Relaxed structures from a DFT study of Sc in place of Hf at the 180° domain wall on (010) in polar orthorhombic (Pca21) HfO2

They can include metastable forms and reference structures, such as a clean host or a free molecule. Learned potentials proposed many of the starting structures, and made any amorphous part.

The defect with the wall at one place (Hf55O112Sc, charge -1), relaxed in r2SCAN+rVV10:
168
Lattice="5.0433 5.2312 0 -5.0433 5.2312 0 0.0001 0.0002 35.0619" pbc="T T T"
O -1.286 1.37 0.233
O -3.808 6.475 0.233
O 1.236 6.476 0.233
O -1.286 6.602 0.233
Hf 0.017 2.794 1.145
Hf -2.505 5.052 1.145
Hf 2.539 5.052 1.145
Hf 0.017 8.026 1.145
O -3.153 3.283 2.117
O 1.89 3.283 2.117
O -0.632 4.564 2.117
O -0.632 9.795 2.117
O -0.617 1.949 2.887
O -3.138 5.899 2.887
O 1.905 5.899 2.887
O -0.617 7.18 2.887
Hf 0.04 0.176 3.837
Hf 0.041 5.407 3.837
Hf -2.481 7.672 3.837
Hf 2.562 7.672 3.837
O -1.223 3.852 4.793
O -3.745 3.996 4.793
O 1.298 3.996 4.793
O -1.223 9.083 4.793
O 1.3 1.381 5.219
O -1.221 6.467 5.219
O 3.822 6.467 5.219
O 1.301 6.612 5.218
Hf 0.04 2.792 6.166
Hf -2.482 5.057 6.167
Hf 2.562 5.057 6.167
Hf 0.04 8.023 6.167
O -3.14 3.285 7.125
O 1.904 3.285 7.125
O -0.618 4.564 7.125
O -0.618 9.796 7.124
O -0.629 1.951 7.895
O -3.151 5.899 7.895
O 1.893 5.899 7.895
O -0.629 7.182 7.895
Hf 0.019 0.181 8.859
Hf 0.018 5.412 8.859
Hf -2.503 7.669 8.859
Hf 2.54 7.669 8.859
O 1.239 3.864 9.779
O -1.283 3.987 9.779
O 3.76 3.987 9.778
O 1.239 9.095 9.779
O 1.269 1.368 10.231
O -1.252 6.483 10.231
O 3.791 6.483 10.231
O 1.269 6.599 10.231
Hf -0.029 2.797 11.17
Hf -2.551 5.054 11.171
Hf 2.493 5.054 11.17
Hf -0.029 8.029 11.17
O -1.901 3.283 12.117
O 3.142 3.283 12.116
O 0.621 4.568 12.117
O 0.62 9.8 12.117
O 0.617 1.946 12.884
O -1.904 5.907 12.884
O 3.139 5.906 12.884
O 0.618 7.177 12.883
Hf -0.044 0.175 13.863
Hf -0.044 5.407 13.861
Hf -2.566 7.677 13.862
Hf 2.478 7.677 13.862
O 1.211 3.848 14.799
O -1.311 4.005 14.797
O 3.732 4.005 14.798
O 1.211 9.078 14.797
O -1.296 1.389 15.214
O -3.817 6.464 15.212
O 1.226 6.463 15.213
O -1.295 6.621 15.213
Hf -0.041 2.792 16.197
Hf -2.562 5.063 16.195
Hf 2.479 5.062 16.198
Hf -0.04 8.021 16.197
O -1.881 3.3 17.147
O 3.165 3.3 17.148
O 0.64 9.786 17.143
O 0.64 4.554 17.152
O 0.657 1.929 17.873
O -1.864 5.925 17.874
O 3.179 5.924 17.877
O 0.658 7.158 17.876
Hf -0.027 0.173 18.881
Hf -0.032 5.406 18.895
Hf -2.547 7.681 18.888
Hf 2.495 7.681 18.886
O 1.223 3.845 19.815
O -1.304 4.009 19.817
O 3.747 4.01 19.812
O 1.223 9.077 19.797
O -1.278 1.389 20.227
O -3.801 6.464 20.216
O 1.242 6.471 20.233
O -1.282 6.625 20.226
Hf -0.022 2.782 21.224
Hf -2.567 5.056 21.226
Hf 2.496 5.066 21.219
Hf -0.028 8.043 21.223
O -4.376 4.545 22.147
O -1.858 3.299 22.169
O 3.167 3.297 22.158
O 0.646 4.564 22.152
O 0.687 1.946 22.891
O -1.844 5.917 22.902
O 3.133 5.927 22.899
O 0.648 7.174 22.917
Sc -0.037 0.18 23.87
Hf -0.008 5.407 23.881
Hf -2.546 7.663 23.889
Hf 2.511 7.666 23.891
O 1.247 3.863 24.827
O -1.264 3.994 24.834
O 3.766 3.972 24.845
O 1.271 9.056 24.873
O -1.291 1.387 25.272
O -3.785 6.499 25.287
O 1.241 6.455 25.257
O -1.269 6.595 25.256
Hf -0.011 2.775 26.182
Hf -2.556 5.058 26.175
Hf 2.527 5.054 26.174
Hf -0.017 8.029 26.175
O -1.852 3.307 27.198
O 0.674 4.539 27.187
O -1.856 8.534 27.199
O 0.658 9.778 27.2
O 0.638 1.94 27.939
O -1.881 5.909 27.924
O 3.169 5.907 27.927
O 0.647 7.166 27.921
Hf -0.037 0.173 28.878
Hf -0.036 5.401 28.858
Hf -2.558 7.672 28.872
Hf 2.486 7.673 28.866
O 1.233 3.846 29.859
O -1.287 4.001 29.859
O 3.754 4 29.861
O 1.234 9.076 29.859
O -1.309 1.385 30.277
O -3.829 6.46 30.281
O 1.212 6.458 30.272
O -1.307 6.616 30.273
Hf -0.04 2.789 31.203
Hf -2.559 5.057 31.203
Hf 2.48 5.058 31.203
Hf -0.039 8.017 31.202
O -1.9 3.288 32.19
O 3.142 3.288 32.189
O 0.621 4.557 32.19
O 0.622 9.787 32.189
O 0.618 1.952 32.958
O -1.902 5.895 32.957
O 3.14 5.894 32.957
O 0.62 7.181 32.956
Hf -0.03 0.179 33.894
Hf -0.03 5.411 33.896
Hf -2.552 7.667 33.895
Hf 2.492 7.666 33.895
O -1.255 3.866 34.843
O -3.776 3.98 34.842
O 1.267 3.981 34.843
O -1.255 9.097 34.842

The defect with the wall at one place (Hf55O112Sc, charge -1), relaxed in r2SCAN+rVV10:
168
Lattice="5.0433 5.2312 0 -5.0433 5.2312 0 0.0001 0.0002 35.0619" pbc="T T T"
O -1.208 1.367 0.222
O -3.73 6.481 0.222
O 1.313 6.481 0.222
O -1.208 6.598 0.222
Hf 0.09 2.796 1.161
Hf -2.432 5.053 1.161
Hf 2.612 5.052 1.161
Hf 0.09 8.027 1.161
O -3.081 3.282 2.107
O 1.962 3.282 2.107
O -0.559 4.567 2.107
O -0.559 9.799 2.107
O -0.556 1.945 2.875
O -3.078 5.904 2.875
O 1.965 5.905 2.874
O -0.557 7.176 2.874
Hf 0.105 0.174 3.854
Hf 0.105 5.406 3.852
Hf -2.417 7.675 3.853
Hf 2.627 7.676 3.853
O -1.15 3.847 4.79
O -3.671 4.003 4.789
O 1.372 4.004 4.788
O -1.15 9.077 4.787
O -1.166 1.232 5.203
O -1.165 6.462 5.204
O -3.687 6.619 5.205
O 1.356 6.619 5.203
Hf 0.102 2.791 6.187
Hf -2.418 5.061 6.189
Hf 2.623 5.062 6.187
Hf 0.101 8.019 6.188
O -3.104 3.299 7.139
O 1.942 3.299 7.138
O -0.579 4.552 7.143
O -0.579 9.784 7.133
O -0.597 1.927 7.864
O -3.118 5.923 7.867
O 1.924 5.924 7.865
O -0.598 7.157 7.866
Hf 0.087 0.172 8.871
Hf 0.093 5.405 8.886
Hf -2.435 7.68 8.877
Hf 2.608 7.679 8.879
O -1.161 3.843 9.806
O -3.686 4.009 9.804
O 1.365 4.008 9.808
O -1.161 9.076 9.788
O -1.182 1.231 10.207
O 1.339 1.388 10.218
O -1.181 6.47 10.223
O 1.342 6.623 10.216
Hf 0.083 2.781 11.215
Hf -2.435 5.065 11.21
Hf 2.629 5.055 11.217
Hf 0.089 8.042 11.214
O -3.107 3.296 12.15
O -0.584 4.563 12.143
O -0.606 9.775 12.138
O 1.919 3.297 12.16
O -0.627 1.945 12.881
O -3.072 5.925 12.891
O 1.905 5.915 12.893
O -0.587 7.172 12.908
Sc 0.098 0.179 13.862
Hf 0.07 5.406 13.872
Hf -2.45 7.665 13.883
Hf 2.607 7.662 13.88
O -1.186 3.862 14.818
O -3.705 3.971 14.836
O 1.325 3.992 14.825
O -1.21 9.055 14.864
O -1.18 6.454 15.248
O 1.331 6.594 15.247
O -1.197 1.266 15.277
O -3.691 6.618 15.264
Hf 0.072 2.775 16.174
Hf -2.466 5.053 16.166
Hf 2.617 5.057 16.166
Hf 0.078 8.028 16.166
O -3.127 3.302 17.19
O 1.912 3.307 17.19
O -0.613 4.538 17.178
O -0.597 9.777 17.19
O -0.577 1.939 17.93
O -3.107 5.907 17.919
O 1.942 5.908 17.915
O -0.587 7.166 17.912
Hf 0.098 5.4 18.85
Hf 0.098 0.173 18.869
Hf -2.425 7.672 18.858
Hf 2.619 7.671 18.864
O -1.172 3.845 19.85
O -3.693 3.999 19.852
O 1.348 4 19.851
O -1.173 9.075 19.85
O -1.153 1.228 20.272
O -1.151 6.457 20.263
O -3.673 6.616 20.269
O 1.369 6.615 20.265
Hf 0.101 2.788 21.195
Hf -2.419 5.058 21.195
Hf 2.62 5.056 21.195
Hf 0.1 8.016 21.194
O -3.081 3.287 22.18
O 1.961 3.287 22.181
O -0.56 4.556 22.181
O -0.56 9.787 22.18
O -0.557 1.951 22.949
O -3.08 5.893 22.948
O 1.963 5.894 22.948
O -0.559 7.18 22.948
Hf 0.091 0.178 23.886
Hf 0.091 5.41 23.887
Hf -2.431 7.665 23.887
Hf 2.613 7.666 23.887
O 1.316 3.865 24.834
O -1.206 3.979 24.834
O 1.316 9.096 24.833
O -1.206 9.21 24.833
O -1.175 1.243 25.286
O -1.175 6.475 25.286
O -3.696 6.601 25.286
O 1.347 6.601 25.286
Hf 0.044 2.794 26.198
Hf -2.477 5.051 26.199
Hf 2.566 5.051 26.199
Hf 0.045 8.025 26.198
O -1.829 3.282 27.17
O -4.351 4.563 27.17
O 0.692 4.563 27.17
O -1.829 8.514 27.17
O 0.678 1.948 27.94
O -1.844 5.897 27.94
O 3.2 5.898 27.94
O 0.678 7.179 27.94
Hf 0.02 0.175 28.89
Hf 0.021 5.406 28.89
Hf -2.501 7.671 28.891
Hf 2.542 7.671 28.891
O 1.285 3.851 29.846
O -1.237 3.995 29.846
O 3.806 3.995 29.846
O 1.285 9.082 29.846
O -1.239 1.38 30.271
O -3.761 6.466 30.271
O 1.282 6.466 30.271
O -1.239 6.611 30.272
Hf 0.021 2.791 31.22
Hf -2.501 5.056 31.219
Hf 2.542 5.056 31.22
Hf 0.021 8.022 31.22
O -1.843 3.284 32.177
O -4.364 4.563 32.177
O 0.679 4.563 32.177
O -1.843 8.515 32.177
O 0.69 1.95 32.948
O -1.832 5.898 32.948
O 3.212 5.898 32.947
O 0.69 7.181 32.948
Hf 0.043 0.18 33.912
Hf 0.042 5.411 33.912
Hf -2.479 7.668 33.912
Hf 2.564 7.668 33.912
O -1.177 3.862 34.832
O -3.699 3.986 34.831
O 1.344 3.986 34.831
O -1.177 9.094 34.831

The defect with the wall at one place (Hf55O112Sc, charge -1), relaxed in r2SCAN+rVV10:
168
Lattice="5.0433 5.2312 0 -5.0433 5.2312 0 0.0001 0.0002 35.0619" pbc="T T T"
O -1.28 1.368 0.229
O -3.802 6.477 0.229
O 1.242 6.477 0.229
O -1.28 6.599 0.229
Hf 0.021 2.795 1.155
Hf -2.501 5.051 1.155
Hf 2.542 5.051 1.155
Hf 0.021 8.026 1.155
O -3.148 3.281 2.113
O 1.895 3.281 2.113
O -0.626 4.565 2.113
O -0.626 9.796 2.113
O -0.618 1.946 2.884
O -3.139 5.9 2.884
O 1.904 5.9 2.884
O -0.618 7.177 2.884
Hf 0.041 0.174 3.847
Hf 0.041 5.406 3.847
Hf -2.481 7.672 3.847
Hf 2.562 7.672 3.847
O -1.219 3.851 4.789
O -3.74 3.996 4.789
O 1.303 3.996 4.789
O -1.219 9.082 4.789
O 1.297 1.379 5.215
O -1.224 6.468 5.215
O 3.819 6.468 5.215
O 1.297 6.611 5.215
Hf 0.041 2.792 6.176
Hf -2.48 5.056 6.177
Hf 2.563 5.056 6.177
Hf 0.042 8.023 6.177
O -3.137 3.282 7.12
O 1.906 3.283 7.121
O -0.615 4.566 7.12
O -0.616 9.797 7.121
O -0.633 1.948 7.891
O -3.154 5.901 7.891
O 1.889 5.901 7.891
O -0.633 7.179 7.891
Hf 0.016 0.18 8.87
Hf 0.016 5.412 8.868
Hf -2.505 7.67 8.869
Hf 2.538 7.669 8.869
O 1.234 3.862 9.776
O -1.287 3.989 9.775
O 3.756 3.988 9.775
O 1.235 9.091 9.774
O 1.266 1.366 10.227
O -1.256 6.484 10.228
O 3.787 6.484 10.229
O 1.266 6.596 10.228
Hf -0.03 2.799 11.182
Hf -2.551 5.054 11.18
Hf 2.49 5.052 11.182
Hf -0.029 8.027 11.181
O -1.904 3.28 12.111
O 3.142 3.28 12.113
O 0.618 4.57 12.117
O 0.617 9.803 12.108
O 0.624 1.944 12.88
O -1.897 5.907 12.881
O 3.145 5.905 12.884
O 0.625 7.173 12.882
Hf -0.033 0.175 13.867
Hf -0.038 5.408 13.881
Hf -2.554 7.676 13.874
Hf 2.489 7.676 13.872
O 1.221 3.85 14.794
O -1.306 4 14.796
O 3.745 4.001 14.792
O 1.221 9.083 14.777
O -1.28 1.383 15.216
O -3.803 6.467 15.206
O 1.239 6.475 15.222
O -1.284 6.618 15.215
Hf -0.023 2.782 16.206
Hf -2.569 5.053 16.208
Hf 2.494 5.063 16.201
Hf -0.029 8.042 16.206
O -1.864 3.295 17.149
O 3.163 3.294 17.139
O -4.381 4.547 17.127
O 0.64 4.564 17.132
O 0.681 1.948 17.877
O -1.85 5.912 17.888
O 3.125 5.922 17.885
O 0.641 7.176 17.902
Sc -0.039 0.179 18.853
Hf -0.01 5.406 18.864
Hf -2.547 7.661 18.871
Hf 2.51 7.665 18.874
O 1.247 3.863 19.81
O -1.264 3.991 19.816
O 3.766 3.97 19.827
O 1.271 9.056 19.854
O 1.242 6.454 20.239
O -1.269 6.594 20.239
O -1.291 1.386 20.254
O -3.784 6.497 20.269
Hf -0.01 2.773 21.165
Hf -2.555 5.057 21.158
Hf 2.527 5.054 21.156
Hf -0.016 8.027 21.157
O -1.849 3.307 22.182
O 0.676 4.537 22.17
O -1.853 8.534 22.183
O 0.66 9.775 22.183
O 0.639 1.938 22.92
O -1.88 5.908 22.905
O 3.17 5.907 22.908
O 0.648 7.164 22.902
Hf -0.037 5.399 23.84
Hf 2.485 7.672 23.847
Hf -0.038 0.171 23.86
Hf -2.558 7.672 23.854
O 1.234 3.84 24.847
O -1.287 4.004 24.847
O 3.755 4.003 24.849
O 1.234 9.07 24.847
O -1.309 1.391 25.256
O 1.212 6.449 25.25
O -3.829 6.452 25.26
O -1.308 6.622 25.252
Hf -0.036 2.784 26.188
Hf -2.555 5.059 26.189
Hf 2.484 5.061 26.189
Hf -0.035 8.012 26.188
O -1.869 3.304 27.196
O 3.173 3.304 27.195
O 0.652 4.538 27.196
O 0.652 9.769 27.195
O 0.639 1.931 27.922
O -1.881 5.912 27.92
O 3.161 5.912 27.921
O 0.641 7.161 27.92
Hf -0.044 0.17 28.878
Hf -0.043 5.401 28.88
Hf -2.566 7.674 28.879
Hf 2.478 7.673 28.879
O 1.222 3.843 29.857
O -1.3 4.001 29.857
O 3.743 4.001 29.857
O 1.222 9.074 29.857
O -1.312 1.385 30.271
O -3.833 6.458 30.271
O 1.21 6.459 30.271
O -1.312 6.616 30.271
Hf -0.046 2.787 31.214
Hf -2.568 5.057 31.213
Hf 2.475 5.057 31.214
Hf -0.046 8.019 31.214
O -1.906 3.286 32.186
O 3.138 3.286 32.186
O 0.616 4.558 32.186
O 0.616 9.789 32.186
O 0.622 1.948 32.953
O -1.899 5.896 32.953
O 3.144 5.896 32.953
O 0.622 7.18 32.953
Hf -0.027 0.178 33.906
Hf -0.027 5.41 33.906
Hf -2.549 7.666 33.906
Hf 2.495 7.666 33.905
O -1.249 3.864 34.839
O -3.771 3.982 34.839
O 1.272 3.982 34.839
O -1.249 9.095 34.839

The defect with the wall at one place (Hf55O112Sc, charge -1), relaxed in r2SCAN+rVV10:
168
Lattice="5.0433 5.2312 0 -5.0433 5.2312 0 0.0001 0.0002 35.0619" pbc="T T T"
O -1.275 1.368 0.229
O -3.797 6.478 0.229
O 1.246 6.477 0.229
O -1.275 6.599 0.229
Hf 0.026 2.795 1.155
Hf -2.496 5.051 1.155
Hf 2.548 5.051 1.155
Hf 0.026 8.026 1.155
O -3.144 3.282 2.115
O 1.899 3.282 2.115
O -0.622 4.564 2.115
O -0.622 9.795 2.115
O -0.611 1.945 2.882
O -3.132 5.901 2.882
O 1.911 5.901 2.882
O -0.611 7.176 2.882
Hf 0.051 0.173 3.846
Hf 0.051 5.404 3.846
Hf -2.471 7.673 3.846
Hf 2.573 7.673 3.846
O -1.207 3.846 4.795
O -3.729 4.001 4.795
O 1.314 4.001 4.795
O -1.207 9.077 4.795
O 1.307 1.386 5.211
O -1.214 6.461 5.211
O 3.829 6.461 5.211
O 1.307 6.617 5.211
Hf 0.05 2.788 6.179
Hf -2.472 5.059 6.18
Hf 2.572 5.059 6.18
Hf 0.05 8.019 6.18
O -3.151 3.297 7.144
O 1.891 3.298 7.144
O -0.63 4.55 7.144
O -0.63 9.781 7.144
O -0.638 1.928 7.873
O -3.16 5.92 7.873
O 1.884 5.92 7.873
O -0.638 7.159 7.873
Hf 0.046 0.171 8.871
Hf 0.047 5.402 8.87
Hf -2.475 7.677 8.871
Hf 2.568 7.677 8.871
O -1.204 3.843 9.806
O -3.727 4.005 9.805
O 1.316 4.005 9.806
O -1.206 9.075 9.806
O 1.302 1.385 10.221
O -1.218 6.464 10.222
O 3.824 6.464 10.222
O 1.303 6.615 10.222
Hf 0.053 2.793 11.205
Hf -2.469 5.056 11.203
Hf 2.573 5.057 11.206
Hf 0.052 8.022 11.203
O -3.127 3.278 12.131
O 1.915 3.281 12.135
O -0.608 4.567 12.14
O -0.607 9.798 12.134
O -0.634 1.944 12.902
O -3.155 5.906 12.898
O 1.889 5.902 12.908
O -0.631 7.175 12.903
Hf 0.021 0.18 13.891
Hf 0.016 5.411 13.904
Hf -2.499 7.669 13.896
Hf 2.542 7.67 13.893
O 1.238 3.859 14.791
O -1.287 3.987 14.793
O 3.763 3.989 14.787
O 1.24 9.093 14.771
O 1.268 1.363 15.236
O -1.257 6.485 15.245
O 3.791 6.485 15.247
O 1.268 6.603 15.252
Hf -0.019 2.787 16.209
Hf -2.56 5.045 16.208
Hf 2.497 5.055 16.205
Hf -0.024 8.051 16.208
O -1.891 3.278 17.133
O 3.137 3.276 17.122
O 0.612 4.581 17.115
O 0.636 9.796 17.108
O 0.646 1.965 17.902
O -1.885 5.897 17.91
O 3.088 5.906 17.908
O 0.607 7.191 17.924
Sc -0.049 0.183 18.857
Hf -0.02 5.41 18.867
Hf -2.559 7.658 18.875
Hf 2.499 7.662 18.879
O 1.239 3.87 19.808
O -1.272 3.986 19.813
O 3.757 3.965 19.824
O 1.262 9.062 19.853
O 1.234 6.459 20.246
O -1.276 6.591 20.245
O -1.297 1.383 20.259
O -3.791 6.501 20.275
Hf -0.017 2.776 21.165
Hf -2.561 5.057 21.158
Hf 2.521 5.053 21.157
Hf -0.023 8.029 21.158
O -1.857 3.308 22.181
O 3.183 3.303 22.183
O 0.67 4.538 22.171
O 0.654 9.776 22.183
O 0.631 1.94 22.922
O -1.887 5.908 22.908
O 3.162 5.907 22.91
O 0.641 7.167 22.905
Hf -0.042 5.401 23.841
Hf 2.48 7.673 23.849
Hf -0.043 0.172 23.861
Hf -2.564 7.672 23.855
O 1.229 3.841 24.848
O -1.291 4.004 24.848
O 1.23 9.071 24.848
O 3.75 4.003 24.85
O -1.313 1.392 25.257
O -3.833 6.453 25.261
O 1.208 6.45 25.252
O -1.312 6.622 25.254
Hf -0.039 2.785 26.19
Hf -2.558 5.06 26.19
Hf 2.48 5.061 26.19
Hf -0.039 8.013 26.189
O -1.872 3.305 27.197
O 3.171 3.304 27.196
O 0.649 4.539 27.197
O 0.65 9.769 27.196
O 0.637 1.932 27.923
O -1.883 5.912 27.922
O 3.159 5.912 27.922
O 0.64 7.162 27.921
Hf -0.044 0.17 28.879
Hf -0.044 5.402 28.881
Hf -2.566 7.674 28.88
Hf 2.478 7.673 28.881
O 1.222 3.844 29.858
O -1.299 4.001 29.858
O 3.744 4.001 29.858
O 1.222 9.074 29.858
O -1.311 1.385 30.273
O -3.833 6.459 30.273
O 1.211 6.459 30.273
O -1.311 6.616 30.272
Hf -0.045 2.787 31.214
Hf -2.567 5.057 31.214
Hf 2.477 5.057 31.214
Hf -0.045 8.019 31.214
O -1.904 3.286 32.187
O 3.139 3.286 32.187
O 0.617 4.559 32.187
O 0.617 9.79 32.187
O 0.625 1.949 32.954
O -1.897 5.896 32.954
O 3.147 5.896 32.954
O 0.625 7.18 32.954
Hf -0.023 0.179 33.906
Hf -0.023 5.41 33.906
Hf -2.545 7.666 33.906
Hf 2.498 7.666 33.906
O -1.245 3.863 34.839
O -3.766 3.982 34.839
O 1.277 3.982 34.839
O -1.245 9.094 34.839

The defect with the wall at one place (Hf55O112Sc, charge -1), relaxed in r2SCAN+rVV10:
168
Lattice="5.0433 5.2312 0 -5.0433 5.2312 0 0.0001 0.0002 35.0619" pbc="T T T"
O -1.223 1.369 0.225
O -3.745 6.478 0.226
O 1.298 6.478 0.226
O -1.223 6.6 0.225
Hf 0.079 2.795 1.151
Hf -2.443 5.051 1.151
Hf 2.6 5.051 1.151
Hf 0.079 8.026 1.151
O -3.091 3.282 2.111
O 1.952 3.282 2.111
O -0.569 4.565 2.111
O -0.569 9.796 2.111
O -0.557 1.945 2.877
O -3.079 5.902 2.878
O 1.965 5.902 2.878
O -0.557 7.176 2.878
Hf 0.106 0.174 3.842
Hf 0.106 5.405 3.842
Hf -2.416 7.674 3.842
Hf 2.628 7.674 3.842
O -1.152 3.846 4.792
O -3.673 4.002 4.791
O 1.37 4.002 4.792
O -1.152 9.077 4.791
O -1.159 1.23 5.206
O -1.159 6.461 5.206
O -3.68 6.619 5.206
O 1.363 6.619 5.206
Hf 0.106 2.788 6.175
Hf -2.416 5.06 6.176
Hf 2.627 5.06 6.176
Hf 0.106 8.02 6.176
O -3.098 3.3 7.141
O 1.945 3.3 7.142
O -0.577 4.548 7.142
O -0.576 9.78 7.141
O -0.582 1.928 7.867
O -3.104 5.922 7.867
O 1.94 5.922 7.866
O -0.582 7.159 7.866
Hf 0.107 0.17 8.866
Hf 0.106 5.402 8.865
Hf -2.416 7.679 8.866
Hf 2.628 7.68 8.865
O -1.144 3.84 9.809
O -3.665 4.011 9.808
O 1.378 4.011 9.807
O -1.144 9.07 9.806
O -1.16 1.227 10.213
O -1.159 6.458 10.213
O -3.681 6.623 10.214
O 1.362 6.623 10.213
Hf 0.11 2.791 11.203
Hf -2.41 5.061 11.204
Hf 2.631 5.062 11.202
Hf 0.109 8.019 11.203
O -0.57 9.785 12.149
O -3.095 3.298 12.155
O 1.951 3.298 12.152
O -0.571 4.552 12.158
O -0.589 1.926 12.879
O -3.111 5.924 12.882
O 1.932 5.925 12.88
O -0.591 7.155 12.881
Hf 0.097 0.172 13.888
Hf 0.101 5.405 13.901
Hf -2.426 7.678 13.892
Hf 2.618 7.679 13.894
O -1.152 3.846 14.818
O -3.675 4.004 14.815
O 1.374 4.003 14.817
O -1.152 9.079 14.795
O -1.169 1.238 15.225
O -1.169 6.476 15.241
O -3.692 6.612 15.236
O 1.355 6.617 15.234
Hf 0.099 2.784 16.227
Hf -2.42 5.061 16.225
Hf 2.644 5.051 16.225
Hf 0.104 8.045 16.226
O -3.073 3.283 17.149
O -0.547 4.577 17.139
O -0.567 9.792 17.126
O 1.961 3.281 17.151
O -0.589 1.963 17.915
O -3.042 5.911 17.925
O 1.938 5.899 17.922
O -0.556 7.186 17.937
Sc 0.095 0.178 18.875
Hf 0.075 5.414 18.886
Hf 2.615 7.647 18.892
Hf -2.444 7.661 18.894
O 1.302 3.868 19.804
O -1.209 3.983 19.81
O 1.33 9.068 19.836
O -1.219 9.194 19.828
O -1.203 1.27 20.291
O -1.185 6.474 20.272
O -3.696 6.608 20.288
O 1.325 6.575 20.266
Hf 0.034 2.779 21.165
Hf -2.504 5.048 21.159
Hf 2.576 5.048 21.161
Hf 0.038 8.036 21.157
O -1.831 3.292 22.164
O -4.357 4.559 22.165
O 0.696 4.552 22.155
O -1.825 8.52 22.17
O 0.66 1.95 22.934
O -1.861 5.894 22.924
O 3.187 5.892 22.932
O 0.667 7.179 22.922
Hf 0.004 5.404 23.843
Hf 0.002 0.174 23.861
Hf -2.517 7.668 23.855
Hf 2.525 7.668 23.852
O 1.277 3.846 24.842
O -1.243 3.997 24.842
O 3.799 3.997 24.847
O 1.277 9.077 24.843
O -1.263 1.387 25.261
O -3.784 6.455 25.263
O 1.258 6.455 25.256
O -1.263 6.618 25.257
Hf 0.01 2.785 26.187
Hf -2.509 5.059 26.187
Hf 2.53 5.06 26.187
Hf 0.01 8.013 26.187
O -1.825 3.303 27.193
O -4.346 4.539 27.192
O 0.696 4.54 27.193
O -1.826 8.534 27.193
O 0.684 1.933 27.922
O -1.836 5.911 27.921
O 3.206 5.91 27.921
O 0.685 7.164 27.921
Hf 0.005 0.171 28.877
Hf 0.005 5.402 28.878
Hf -2.517 7.673 28.878
Hf 2.527 7.673 28.878
O 1.272 3.844 29.854
O -1.25 4 29.854
O 3.794 4 29.854
O 1.272 9.075 29.854
O -1.261 1.385 30.27
O -3.783 6.459 30.27
O 1.26 6.46 30.27
O -1.261 6.616 30.27
Hf 0.005 2.787 31.211
Hf -2.517 5.057 31.211
Hf 2.527 5.057 31.211
Hf 0.005 8.019 31.211
O -1.854 3.286 32.183
O -4.375 4.559 32.183
O 0.668 4.559 32.183
O -1.854 8.518 32.183
O 0.676 1.949 32.95
O -1.846 5.896 32.95
O 3.197 5.896 32.95
O 0.676 7.181 32.95
Hf 0.028 0.179 33.903
Hf 0.028 5.411 33.903
Hf -2.493 7.666 33.903
Hf 2.55 7.666 33.903
O -1.192 3.863 34.835
O -3.714 3.983 34.835
O 1.329 3.983 34.835
O -1.192 9.095 34.835
